Relaxed structures from a DFT study of Al substituting for Si at the (131) twin boundary in C54 TiSi2

They can include metastable forms and reference structures, such as a clean host or a free molecule. Learned potentials proposed many of the starting structures, and made any amorphous part.

A periodic cell (AlSi95Ti48), relaxed in r2SCAN with the first 24 atoms held:
144
Lattice="6.2638 7.4844 0 -3.5063 7.4844 0 0 0 27.4326" pbc="T T T"
Ti 1.402 2.964 0.413
Si 0.336 5.353 0.404
Si -0.906 8.06 0.448
Si 3.979 8.061 0.448
Ti 2.78 10.448 0.413
Si 1.715 12.837 0.404
Si 0.205 0.773 0.925
Si 1.583 8.257 0.925
Ti -2.142 5.871 0.962
Ti 2.743 5.87 0.962
Si -1.057 3.393 1.124
Si 0.322 10.877 1.124
Si 1.327 4.375 25.55
Ti 0.109 6.912 25.626
Ti 4.994 6.912 25.626
Si 2.706 11.86 25.55
Si -0.995 9.371 25.68
Si 3.89 9.371 25.68
Si -2.344 6.435 25.895
Si 2.541 6.435 25.895
Si 0.037 1.687 26.008
Si 1.417 9.171 26.008
Ti -1.098 4.062 26.09
Ti 0.281 11.545 26.09
Ti 0.25 6.971 2.622
Ti 5.134 6.971 2.62
Si 1.451 4.5 2.732
Si -0.924 9.43 2.666
Si 3.96 9.429 2.666
Si 2.829 11.986 2.729
Ti 0.148 2.373 3.226
Si -0.997 4.831 3.224
Si 3.887 4.83 3.229
Ti 1.528 9.86 3.23
Si -2.198 7.364 3.287
Si 2.687 7.365 3.294
Ti 2.602 3.519 4.992
Si 1.425 5.992 4.965
Si 0.275 8.518 5.007
Si 5.154 8.522 5.006
Ti 3.979 11.005 4.982
Si 2.804 13.483 4.963
Ti -1.016 6.384 5.529
Ti 3.863 6.384 5.536
Si -2.171 8.849 5.485
Si 2.711 8.86 5.505
Si 0.157 3.906 5.562
Si 1.54 11.391 5.566
Si -1.122 2.501 7.202
Si 0.278 9.978 7.206
Si -2.272 5.047 7.291
Si 2.604 5.031 7.322
Ti -3.438 7.528 7.259
Ti 1.445 7.509 7.256
Ti 1.331 2.865 7.769
Si 0.17 5.372 7.833
Ti 2.709 10.395 7.835
Si 1.548 12.889 7.792
Si -0.995 7.901 7.864
Si 3.883 7.904 7.869
Ti -1.166 4.021 9.512
Si -2.274 6.516 9.519
Si 2.624 6.53 9.542
Si 1.424 9.03 9.547
Ti 0.329 11.518 9.502
Si 0.05 1.58 9.553
Al 1.339 4.397 10.072
Si -1.028 9.433 10.056
Si 3.852 9.386 10.071
Si 2.716 11.912 10.127
Ti 0.155 6.923 10.155
Ti 5.06 6.904 10.159
Si 0.049 3.116 11.829
Si 1.438 10.596 11.819
Si -1.11 5.569 11.928
Si 3.751 5.574 11.926
Ti -2.208 8.051 11.881
Ti 2.67 8.056 11.915
Si 0.236 8.543 12.202
Si 5.126 8.546 12.206
Si 1.347 5.802 12.304
Si 2.733 13.291 12.31
Ti 2.487 3.402 12.416
Ti 3.856 10.903 12.39
Si 1.012 2.101 14.11
Ti -0.032 4.513 14.137
Si 2.397 9.601 14.118
Ti 1.346 11.998 14.128
Si -1.243 6.902 14.158
Si 3.649 6.898 14.163
Si 1.156 6.706 14.653
Ti -0.008 9.09 14.703
Ti 4.872 9.089 14.708
Si 2.535 14.188 14.664
Si 2.422 4.082 14.856
Si 3.802 11.565 14.85
Ti 2.499 7.994 16.348
Si -1.211 5.536 16.386
Si 3.674 5.535 16.385
Ti -2.386 7.994 16.352
Si -0.081 2.981 16.456
Si 1.297 10.467 16.455
Ti 1.223 5.109 16.957
Si 0.063 7.597 17.021
Si 4.947 7.597 17.023
Si -1.136 10.135 16.957
Si 3.748 10.137 16.956
Ti 2.602 12.593 16.958
Si -0.047 1.493 18.689
Ti -1.225 3.968 18.713
Si -2.4 6.449 18.734
Si 2.485 6.449 18.733
Si 1.332 8.977 18.688
Ti 0.153 11.451 18.713
Si 0.049 6.114 19.23
Si 4.933 6.114 19.23
Si 1.217 3.583 19.292
Ti -1.109 8.587 19.259
Ti 3.776 8.587 19.26
Si 2.596 11.068 19.291
Si 2.497 4.988 20.934
Si 3.876 12.473 20.934
Ti 1.32 7.458 20.987
Ti 6.205 7.458 20.987
Si 0.157 9.931 21.017
Si 5.042 9.931 21.017
Si 1.226 2.103 21.521
Si 2.605 9.588 21.521
Ti 0.058 4.589 21.553
Si -1.12 7.066 21.586
Si 3.765 7.066 21.587
Ti 1.437 12.073 21.552
Ti 2.5 3.458 23.246
Si 0.154 8.461 23.249
Si 5.039 8.461 23.249
Ti 3.879 10.942 23.245
Si 1.349 5.946 23.278
Si 2.727 13.43 23.278
Si 0.055 3.071 23.838
Si -1.083 5.588 23.775
Si 3.801 5.588 23.776
Si 1.433 10.556 23.839
Ti -2.283 8.085 23.869
Ti 2.602 8.085 23.869

A slab (AlSi95Ti48), relaxed in r2SCAN with the first 24 atoms held:
144
Lattice="6.2638 7.4844 0 -3.5063 7.4844 0 0 0 38.73" pbc="T T F"
Si 1.315 4.378 17.936
Si 2.694 11.862 17.936
Ti 0.093 6.913 18.009
Ti 4.978 6.913 18.009
Si -1.007 9.375 18.069
Si 3.877 9.375 18.069
Si -2.359 6.437 18.291
Si 2.526 6.437 18.291
Si 0.026 1.689 18.4
Si 1.405 9.173 18.4
Ti -1.11 4.064 18.481
Ti 0.269 11.548 18.481
Ti 1.395 2.971 20.236
Si 0.334 5.364 20.227
Ti 2.774 10.455 20.236
Si 1.713 12.848 20.227
Si -0.907 8.068 20.274
Si 3.978 8.069 20.274
Si 0.205 0.783 20.758
Ti -2.143 5.876 20.789
Ti 2.742 5.876 20.789
Si 1.584 8.267 20.758
Si -1.062 3.403 20.951
Si 0.317 10.887 20.951
Si 1.148 1.969 6.491
Al 3.544 6.941 6.461
Si -1.268 7.018 6.517
Si 2.531 9.406 6.47
Ti 1.399 11.872 6.547
Ti -0.026 4.458 6.55
Si 2.581 14.122 7.009
Si 2.434 4.059 7.057
Si 1.098 6.657 7.098
Ti 0.085 9.139 7.101
Ti 4.998 9.181 7.076
Si 3.802 11.491 7.145
Si 3.669 5.52 8.732
Si -1.216 5.551 8.704
Si -0.014 2.97 8.819
Ti -2.41 7.972 8.771
Ti 2.453 7.978 8.804
Si 1.356 10.448 8.83
Ti 1.221 5.122 9.322
Si 4.913 7.597 9.307
Si -1.104 10.128 9.298
Si 3.789 10.123 9.294
Ti 2.603 12.607 9.307
Si 0.027 7.599 9.385
Si -0.063 1.486 11.041
Ti -1.221 3.973 11.075
Si -2.403 6.455 11.094
Si 2.484 6.453 11.1
Si 1.316 8.977 11.06
Ti 0.154 11.459 11.072
Si 0.043 6.116 11.618
Si 4.929 6.117 11.607
Ti 3.765 8.589 11.641
Si 1.217 3.582 11.655
Ti -1.123 8.591 11.653
Si 2.597 11.072 11.652
Si 2.491 4.986 13.309
Si 3.869 12.472 13.307
Ti 1.315 7.461 13.366
Ti 6.2 7.461 13.358
Si 0.149 9.936 13.398
Si 5.036 9.934 13.389
Si 1.216 2.109 13.901
Ti 0.051 4.59 13.931
Si 2.594 9.594 13.898
Ti 1.431 12.075 13.931
Si -1.128 7.068 13.968
Si 3.759 7.066 13.964
Ti 2.491 3.461 15.627
Si 0.143 8.467 15.634
Si 5.028 8.467 15.629
Ti 3.87 10.945 15.624
Si 1.339 5.947 15.658
Si 2.718 13.434 15.656
Si 0.044 3.075 16.225
Si -1.095 5.59 16.16
Si 3.791 5.59 16.158
Si 1.424 10.56 16.224
Ti -2.293 8.087 16.257
Ti 2.592 8.087 16.254
Ti 0.247 6.984 22.454
Ti 5.132 6.984 22.455
Si -0.931 9.443 22.499
Si 3.954 9.443 22.499
Si 1.446 4.512 22.564
Si 2.824 11.997 22.565
Ti 0.142 2.383 23.061
Si -1.002 4.841 23.062
Si 3.883 4.841 23.061
Si -2.202 7.375 23.123
Si 2.683 7.375 23.123
Ti 1.52 9.867 23.061
Ti 2.593 3.525 24.823
Si 1.421 5.993 24.791
Si 0.265 8.529 24.841
Si 5.15 8.529 24.841
Ti 3.972 11.009 24.823
Si 2.8 13.477 24.791
Si -2.18 8.863 25.34
Si 2.705 8.863 25.34
Si 0.152 3.909 25.411
Ti -1.022 6.392 25.377
Ti 3.863 6.392 25.376
Si 1.531 11.393 25.411
Si -1.117 2.516 27.072
Si -2.293 5.045 27.124
Si 2.592 5.045 27.124
Ti -3.457 7.522 27.081
Ti 1.428 7.522 27.081
Si 0.262 10 27.072
Si 0.148 5.387 27.642
Si 1.527 12.871 27.642
Ti 1.328 2.904 27.659
Si -1.018 7.913 27.688
Si 3.867 7.913 27.688
Ti 2.707 10.388 27.659
Si 0.064 1.581 29.441
Ti -1.117 4.063 29.435
Si -2.296 6.531 29.369
Si 2.589 6.531 29.369
Si 1.443 9.066 29.441
Ti 0.262 11.548 29.435
Ti 0.143 6.905 29.939
Ti 5.028 6.905 29.939
Si -0.98 9.383 29.919
Si 3.905 9.383 29.919
Si 1.331 4.481 30.039
Si 2.709 11.966 30.039
Si 0.064 2.944 31.632
Ti -2.281 8.078 31.644
Ti 2.604 8.078 31.644
Si 1.443 10.429 31.632
Si -1.159 5.632 31.717
Si 3.726 5.632 31.717
Ti 2.521 3.409 32.197
Si 1.283 5.925 32.205
Si 0.139 8.347 32.238
Si 5.024 8.347 32.237
Ti 3.9 10.894 32.197
Si 2.662 13.409 32.205

A slab (AlSi95Ti48), relaxed in r2SCAN with the first 24 atoms held:
144
Lattice="6.2638 7.4844 0 -3.5063 7.4844 0 0 0 38.73" pbc="T T F"
Si 1.315 4.378 17.936
Si 2.694 11.862 17.936
Ti 0.093 6.913 18.009
Ti 4.978 6.913 18.009
Si -1.007 9.375 18.069
Si 3.877 9.375 18.069
Si -2.359 6.437 18.291
Si 2.526 6.437 18.291
Si 0.026 1.689 18.4
Si 1.405 9.173 18.4
Ti -1.11 4.064 18.481
Ti 0.269 11.548 18.481
Ti 1.395 2.971 20.236
Si 0.334 5.364 20.227
Ti 2.774 10.455 20.236
Si 1.713 12.848 20.227
Si -0.907 8.068 20.274
Si 3.978 8.069 20.274
Si 0.205 0.783 20.758
Ti -2.143 5.876 20.789
Ti 2.742 5.876 20.789
Si 1.584 8.267 20.758
Si -1.062 3.403 20.951
Si 0.317 10.887 20.951
Si 1.091 1.936 6.497
Ti -0.036 4.475 6.539
Si -1.269 6.989 6.534
Si 3.616 6.989 6.534
Si 2.47 9.419 6.497
Ti 1.343 11.959 6.539
Si 1.171 6.691 7.027
Si 2.55 14.175 7.027
Si 2.392 4.011 7.105
Ti 0.051 9.141 7.096
Ti 4.936 9.141 7.096
Si 3.771 11.495 7.106
Si -1.225 5.548 8.695
Si 3.66 5.548 8.695
Si -0.029 2.968 8.813
Ti -2.411 7.975 8.791
Ti 2.474 7.976 8.791
Si 1.35 10.452 8.813
Ti 1.214 5.13 9.306
Si -1.109 10.134 9.293
Si 3.776 10.134 9.294
Ti 2.592 12.614 9.306
Si 0.036 7.598 9.37
Si 4.921 7.598 9.37
Si -0.064 1.495 11.052
Ti -1.229 3.973 11.074
Si -2.405 6.454 11.096
Si 2.48 6.454 11.096
Si 1.314 8.979 11.052
Ti 0.15 11.457 11.074
Si 0.041 6.115 11.611
Si 4.925 6.115 11.611
Ti -1.124 8.591 11.65
Ti 3.761 8.591 11.649
Si 1.214 3.588 11.654
Si 2.593 11.073 11.654
Si 2.489 4.987 13.308
Si 3.868 12.472 13.308
Ti 1.313 7.462 13.362
Ti 6.198 7.462 13.362
Si 0.149 9.935 13.394
Si 5.034 9.935 13.394
Si 1.215 2.11 13.899
Ti 0.05 4.591 13.931
Si 2.594 9.594 13.899
Ti 1.428 12.076 13.931
Si -1.128 7.067 13.967
Si 3.757 7.067 13.967
Ti 2.49 3.461 15.626
Si 0.142 8.467 15.632
Si 5.027 8.467 15.632
Ti 3.868 10.945 15.626
Si 1.338 5.949 15.658
Si 2.717 13.433 15.658
Si 0.043 3.076 16.224
Si -1.096 5.59 16.16
Si 3.789 5.59 16.16
Si 1.422 10.56 16.224
Ti -2.294 8.087 16.256
Ti 2.591 8.087 16.256
Ti 0.246 6.983 22.454
Ti 5.131 6.984 22.455
Si -0.931 9.443 22.498
Si 3.953 9.443 22.499
Si 1.446 4.512 22.566
Si 2.825 11.996 22.565
Ti 0.14 2.383 23.061
Si -1.003 4.841 23.062
Si 3.883 4.841 23.062
Si -2.203 7.376 23.123
Si 2.682 7.377 23.124
Ti 1.519 9.867 23.061
Ti 2.593 3.523 24.823
Si 1.42 5.993 24.794
Si 0.264 8.527 24.838
Si 5.147 8.533 24.844
Ti 3.97 11.01 24.823
Si 2.798 13.479 24.793
Si -2.181 8.862 25.335
Si 2.701 8.865 25.345
Si 0.152 3.91 25.413
Ti -1.022 6.39 25.376
Ti 3.862 6.394 25.377
Si 1.53 11.394 25.412
Si -1.122 2.518 27.071
Si -2.294 5.048 27.13
Si 2.592 5.052 27.131
Ti -3.46 7.525 27.079
Ti 1.427 7.517 27.09
Si 0.263 9.994 27.066
Si 0.148 5.38 27.647
Si 1.531 12.874 27.637
Ti 1.33 2.91 27.655
Si -1.017 7.909 27.678
Si 3.864 7.914 27.702
Ti 2.701 10.395 27.671
Si 0.056 1.591 29.418
Si -2.294 6.54 29.364
Si 2.609 6.514 29.422
Ti 0.257 11.523 29.397
Ti -1.133 4.074 29.451
Si 1.44 9.062 29.451
Ti 0.145 6.894 29.938
Ti 5.05 6.927 29.921
Si -0.988 9.377 29.898
Si 3.898 9.379 29.926
Si 1.339 4.462 30.081
Si 2.67 11.993 30.078
Si 0.014 2.929 31.618
Ti -2.281 8.107 31.618
Si 1.38 10.463 31.642
Ti 2.575 8.119 31.672
Si -1.142 5.639 31.763
Al 3.782 5.557 31.816
Ti 2.432 3.269 32.23
Si 1.255 5.922 32.23
Si 0.122 8.301 32.239
Ti 3.871 10.879 32.19
Si 2.74 13.478 32.248
Si 5.002 8.258 32.253

A slab (AlSi95Ti48), relaxed in r2SCAN with the first 24 atoms held:
144
Lattice="6.2638 7.4844 0 -3.5063 7.4844 0 0 0 38.73" pbc="T T F"
Si 1.315 4.378 17.936
Si 2.694 11.862 17.936
Ti 0.093 6.913 18.009
Ti 4.978 6.913 18.009
Si -1.007 9.375 18.069
Si 3.877 9.375 18.069
Si -2.359 6.437 18.291
Si 2.526 6.437 18.291
Si 0.026 1.689 18.4
Si 1.405 9.173 18.4
Ti -1.11 4.064 18.481
Ti 0.269 11.548 18.481
Ti 1.395 2.971 20.236
Si 0.334 5.364 20.227
Ti 2.774 10.455 20.236
Si 1.713 12.848 20.227
Si -0.907 8.068 20.274
Si 3.978 8.069 20.274
Si 0.205 0.783 20.758
Ti -2.143 5.876 20.789
Ti 2.742 5.876 20.789
Si 1.584 8.267 20.758
Si -1.062 3.403 20.951
Si 0.317 10.887 20.951
Si 1.092 1.936 6.496
Ti -0.035 4.476 6.539
Si -1.268 6.99 6.534
Si 3.617 6.99 6.534
Si 2.471 9.421 6.496
Ti 1.344 11.96 6.539
Si 1.172 6.692 7.027
Si 2.551 14.176 7.027
Si 2.393 4.012 7.105
Ti 0.053 9.142 7.096
Ti 4.938 9.142 7.096
Si 3.772 11.496 7.106
Si -1.224 5.549 8.695
Si 3.661 5.549 8.695
Si -0.027 2.969 8.813
Ti -2.41 7.976 8.791
Ti 2.475 7.976 8.791
Si 1.351 10.453 8.813
Ti 1.215 5.131 9.306
Si -1.108 10.135 9.293
Si 3.777 10.135 9.293
Ti 2.593 12.615 9.306
Si 0.037 7.598 9.37
Si 4.922 7.598 9.37
Si -0.063 1.495 11.052
Ti -1.228 3.973 11.074
Si -2.404 6.454 11.096
Si 2.481 6.454 11.096
Si 1.315 8.98 11.052
Ti 0.151 11.458 11.074
Si 0.041 6.115 11.611
Si 4.926 6.115 11.611
Ti -1.123 8.592 11.649
Ti 3.762 8.592 11.649
Si 1.215 3.589 11.654
Si 2.593 11.073 11.654
Si 2.489 4.988 13.308
Si 3.868 12.472 13.308
Ti 1.314 7.462 13.362
Ti 6.199 7.462 13.362
Si 0.149 9.936 13.395
Si 5.034 9.936 13.395
Si 1.216 2.11 13.899
Ti 0.05 4.591 13.931
Si 2.594 9.594 13.899
Ti 1.429 12.076 13.931
Si -1.128 7.067 13.967
Si 3.757 7.067 13.967
Ti 2.49 3.461 15.626
Si 0.142 8.467 15.632
Si 5.027 8.467 15.631
Ti 3.869 10.945 15.626
Si 1.339 5.949 15.658
Si 2.717 13.433 15.658
Si 0.044 3.076 16.224
Si -1.095 5.59 16.16
Si 3.79 5.591 16.16
Si 1.422 10.56 16.224
Ti -2.293 8.087 16.256
Ti 2.592 8.087 16.256
Ti 0.246 6.984 22.456
Ti 5.131 6.984 22.455
Si -0.931 9.443 22.499
Si 3.953 9.443 22.499
Si 1.446 4.513 22.565
Si 2.824 11.996 22.565
Ti 0.141 2.383 23.059
Si -1.003 4.841 23.061
Si 3.883 4.841 23.062
Si -2.203 7.375 23.122
Si 2.682 7.376 23.124
Ti 1.52 9.867 23.061
Ti 2.593 3.526 24.824
Si 1.421 5.994 24.793
Si 0.265 8.53 24.843
Si 5.15 8.531 24.841
Ti 3.971 11.01 24.823
Si 2.799 13.477 24.791
Si -2.18 8.866 25.339
Si 2.704 8.863 25.341
Si 0.152 3.911 25.409
Ti -1.023 6.393 25.376
Ti 3.864 6.394 25.376
Si 1.53 11.393 25.414
Si -1.116 2.523 27.071
Si -2.295 5.047 27.125
Si 2.594 5.046 27.126
Ti -3.459 7.526 27.079
Ti 1.428 7.526 27.09
Si 0.261 10.001 27.075
Si 0.152 5.384 27.631
Si 1.527 12.874 27.648
Ti 1.331 2.905 27.657
Si -1.02 7.92 27.69
Si 3.869 7.917 27.688
Ti 2.704 10.389 27.66
Si 0.067 1.594 29.432
Ti -1.113 4.088 29.438
Si -2.3 6.538 29.364
Si 2.6 6.53 29.371
Ti 0.258 11.535 29.436
Si 1.442 9.055 29.463
Ti 0.15 6.889 29.908
Si 3.914 9.411 29.916
Si 1.333 4.487 30.047
Ti 5.032 6.918 29.951
Si -0.973 9.361 29.968
Si 2.704 11.967 30.045
Si 0.055 2.968 31.607
Ti -2.354 8.089 31.65
Ti 2.661 8.085 31.627
Si 1.452 10.415 31.602
Si 3.74 5.611 31.699
Si -1.161 5.7 31.745
Ti 2.502 3.42 32.211
Si 1.318 5.953 32.225
Si 5.017 8.369 32.246
Ti 3.906 10.922 32.199
Si 2.652 13.392 32.203
Al 0.109 8.24 32.449

A slab (AlSi95Ti48), relaxed in r2SCAN with the first 24 atoms held:
144
Lattice="6.2638 7.4844 0 -3.5063 7.4844 0 0 0 38.73" pbc="T T F"
Si 1.315 4.378 17.936
Si 2.694 11.862 17.936
Ti 0.093 6.913 18.009
Ti 4.978 6.913 18.009
Si -1.007 9.375 18.069
Si 3.877 9.375 18.069
Si -2.359 6.437 18.291
Si 2.526 6.437 18.291
Si 0.026 1.689 18.4
Si 1.405 9.173 18.4
Ti -1.11 4.064 18.481
Ti 0.269 11.548 18.481
Ti 1.395 2.971 20.236
Si 0.334 5.364 20.227
Ti 2.774 10.455 20.236
Si 1.713 12.848 20.227
Si -0.907 8.068 20.274
Si 3.978 8.069 20.274
Si 0.205 0.783 20.758
Ti -2.143 5.876 20.789
Ti 2.742 5.876 20.789
Si 1.584 8.267 20.758
Si -1.062 3.403 20.951
Si 0.317 10.887 20.951
Si 1.091 1.936 6.497
Ti -0.036 4.475 6.539
Si -1.269 6.989 6.535
Si 3.616 6.989 6.535
Si 2.47 9.42 6.497
Ti 1.343 11.96 6.539
Si 1.171 6.691 7.027
Si 2.55 14.175 7.027
Si 2.393 4.011 7.106
Ti 0.052 9.142 7.096
Ti 4.937 9.142 7.096
Si 3.771 11.496 7.106
Si -1.224 5.549 8.695
Si 3.661 5.549 8.696
Si -0.028 2.968 8.813
Ti -2.41 7.976 8.792
Ti 2.475 7.976 8.792
Si 1.351 10.452 8.813
Ti 1.214 5.13 9.307
Si -1.109 10.135 9.294
Si 3.776 10.134 9.294
Ti 2.593 12.614 9.307
Si 0.036 7.598 9.37
Si 4.921 7.598 9.37
Si -0.064 1.495 11.052
Ti -1.228 3.973 11.074
Si -2.405 6.454 11.096
Si 2.48 6.454 11.096
Si 1.315 8.979 11.052
Ti 0.15 11.457 11.074
Si 0.041 6.115 11.611
Si 4.926 6.115 11.611
Ti -1.123 8.591 11.65
Ti 3.762 8.591 11.65
Si 1.214 3.588 11.654
Si 2.593 11.073 11.654
Si 2.489 4.987 13.309
Si 3.868 12.472 13.309
Ti 1.313 7.462 13.362
Ti 6.198 7.462 13.362
Si 0.149 9.935 13.395
Si 5.034 9.935 13.395
Si 1.215 2.11 13.899
Ti 0.05 4.591 13.931
Si 2.594 9.594 13.899
Ti 1.428 12.076 13.931
Si -1.128 7.067 13.967
Si 3.757 7.067 13.967
Ti 2.49 3.461 15.626
Si 0.142 8.467 15.632
Si 5.027 8.467 15.632
Ti 3.869 10.945 15.626
Si 1.339 5.949 15.658
Si 2.717 13.433 15.658
Si 0.044 3.075 16.224
Si -1.095 5.59 16.16
Si 3.79 5.59 16.16
Si 1.422 10.56 16.224
Ti -2.294 8.087 16.256
Ti 2.591 8.087 16.256
Ti 0.246 6.983 22.454
Ti 5.13 6.983 22.453
Si -0.932 9.442 22.496
Si 3.953 9.443 22.498
Si 1.445 4.513 22.565
Si 2.824 11.997 22.566
Ti 0.141 2.383 23.062
Si -1.003 4.841 23.063
Si 3.882 4.841 23.063
Si -2.203 7.375 23.124
Si 2.681 7.376 23.124
Ti 1.519 9.868 23.06
Ti 2.591 3.523 24.823
Si 1.418 5.989 24.793
Si 0.264 8.53 24.838
Si 5.15 8.529 24.837
Ti 3.971 11.009 24.821
Si 2.797 13.474 24.793
Si -2.181 8.862 25.339
Si 2.708 8.87 25.344
Si 0.15 3.906 25.415
Ti -1.023 6.392 25.383
Ti 3.861 6.392 25.377
Si 1.529 11.391 25.417
Si -1.127 2.508 27.076
Si -2.301 5.036 27.122
Si 2.585 5.037 27.118
Ti -3.454 7.516 27.077
Ti 1.414 7.528 27.058
Si 0.256 9.993 27.078
Ti 1.321 2.899 27.664
Si 0.159 5.398 27.684
Si -1.023 7.907 27.698
Si 3.877 7.913 27.683
Ti 2.695 10.387 27.679
Si 1.499 12.889 27.674
Si 0.058 1.569 29.437
Ti -1.139 4.029 29.427
Si -2.308 6.505 29.356
Al 2.575 6.539 29.396
Ti 0.264 11.492 29.433
Si 1.441 9.009 29.456
Si 3.885 9.329 29.938
Si -0.997 9.367 29.944
Si 1.304 4.434 30.032
Ti 0.07 6.893 29.982
Ti 5.075 6.906 29.965
Si 2.702 11.952 30.044
Si 0.055 2.935 31.642
Ti -2.293 8.039 31.645
Si 1.424 10.426 31.634
Si -1.184 5.565 31.702
Si 3.723 5.614 31.658
Ti 2.598 8.104 31.746
Si 1.274 5.917 32.142
Ti 2.502 3.41 32.216
Ti 3.878 10.864 32.209
Si 2.644 13.377 32.225
Si 0.113 8.38 32.261
Si 5.036 8.351 32.272

A slab (AlSi95Ti48), relaxed in r2SCAN with the first 24 atoms held:
144
Lattice="6.2638 7.4844 0 -3.5063 7.4844 0 0 0 38.73" pbc="T T F"
Si 1.315 4.378 17.936
Si 2.694 11.862 17.936
Ti 0.093 6.913 18.009
Ti 4.978 6.913 18.009
Si -1.007 9.375 18.069
Si 3.877 9.375 18.069
Si -2.359 6.437 18.291
Si 2.526 6.437 18.291
Si 0.026 1.689 18.4
Si 1.405 9.173 18.4
Ti -1.11 4.064 18.481
Ti 0.269 11.548 18.481
Ti 1.395 2.971 20.236
Si 0.334 5.364 20.227
Ti 2.774 10.455 20.236
Si 1.713 12.848 20.227
Si -0.907 8.068 20.274
Si 3.978 8.069 20.274
Si 0.205 0.783 20.758
Ti -2.143 5.876 20.789
Ti 2.742 5.876 20.789
Si 1.584 8.267 20.758
Si -1.062 3.403 20.951
Si 0.317 10.887 20.951
Si 1.091 1.936 6.497
Ti -0.036 4.476 6.54
Si -1.269 6.989 6.535
Si 3.616 6.989 6.535
Si 2.469 9.42 6.497
Ti 1.343 11.96 6.54
Si 1.17 6.691 7.027
Si 2.549 14.175 7.028
Si 2.392 4.011 7.106
Ti 0.051 9.142 7.097
Ti 4.936 9.141 7.097
Si 3.771 11.496 7.106
Si -1.225 5.549 8.695
Si 3.66 5.549 8.696
Si -0.029 2.968 8.814
Ti -2.411 7.976 8.792
Ti 2.474 7.976 8.792
Si 1.35 10.452 8.814
Ti 1.213 5.13 9.307
Si -1.11 10.135 9.294
Si 3.775 10.134 9.294
Ti 2.592 12.614 9.307
Si 0.036 7.598 9.37
Si 4.921 7.598 9.37
Si -0.065 1.495 11.053
Ti -1.229 3.973 11.075
Si -2.405 6.454 11.096
Si 2.48 6.454 11.096
Si 1.314 8.979 11.053
Ti 0.15 11.457 11.075
Si 0.04 6.115 11.611
Si 4.925 6.115 11.611
Ti -1.124 8.591 11.65
Ti 3.761 8.591 11.65
Si 1.213 3.588 11.654
Si 2.592 11.073 11.654
Si 2.489 4.988 13.309
Si 3.867 12.472 13.309
Ti 1.313 7.462 13.362
Ti 6.198 7.462 13.362
Si 0.149 9.935 13.395
Si 5.034 9.935 13.395
Si 1.215 2.11 13.899
Ti 0.049 4.591 13.931
Si 2.594 9.594 13.899
Ti 1.428 12.076 13.931
Si -1.129 7.067 13.967
Si 3.756 7.067 13.967
Ti 2.49 3.461 15.626
Si 0.142 8.467 15.632
Si 5.027 8.467 15.632
Ti 3.868 10.945 15.626
Si 1.338 5.949 15.658
Si 2.717 13.433 15.658
Si 0.043 3.076 16.224
Si -1.096 5.59 16.16
Si 3.789 5.59 16.16
Si 1.422 10.56 16.224
Ti -2.294 8.087 16.256
Ti 2.591 8.087 16.256
Ti 0.245 6.982 22.455
Ti 5.129 6.983 22.453
Si -0.932 9.443 22.499
Si 3.953 9.443 22.499
Si 1.445 4.513 22.567
Si 2.823 11.997 22.564
Ti 0.14 2.383 23.062
Si -1.003 4.841 23.062
Si 3.881 4.841 23.064
Si -2.204 7.374 23.119
Si 2.681 7.374 23.125
Ti 1.519 9.868 23.061
Ti 2.59 3.524 24.826
Si 1.418 5.99 24.792
Si 0.265 8.528 24.839
Si 5.146 8.529 24.841
Ti 3.968 11.01 24.82
Si 2.797 13.482 24.793
Si -2.18 8.858 25.33
Si 2.702 8.865 25.342
Si 0.147 3.91 25.414
Ti -1.021 6.393 25.378
Ti 3.857 6.392 25.382
Si 1.529 11.396 25.414
Si -1.126 2.516 27.069
Si -2.285 5.049 27.127
Ti -3.456 7.532 27.083
Ti 1.424 7.515 27.075
Si 0.265 9.993 27.066
Si 2.584 5.037 27.155
Ti 1.324 2.877 27.63
Si 1.533 12.887 27.638
Si 0.157 5.373 27.691
Si -1.015 7.908 27.697
Si 3.863 7.91 27.698
Ti 2.705 10.397 27.672
Ti -1.18 4.039 29.42
Si -2.306 6.528 29.366
Si 2.589 6.535 29.369
Si 1.437 9.058 29.43
Ti 0.312 11.533 29.402
Si 0.062 1.612 29.463
Si -0.996 9.421 29.941
Si 3.891 9.373 29.934
Al 1.32 4.431 30.033
Ti 0.122 6.936 29.96
Ti 5.025 6.91 29.962
Si 2.699 11.967 30.044
Ti -2.268 8.049 31.646
Si 1.433 10.412 31.621
Si 0.052 2.945 31.71
Si -1.136 5.565 31.682
Si 3.682 5.561 31.654
Ti 2.611 8.056 31.657
Si 1.269 5.933 32.243
Si 0.149 8.359 32.246
Si 5.039 8.386 32.239
Ti 3.871 10.889 32.213
Si 2.649 13.399 32.2
Ti 2.53 3.363 32.279
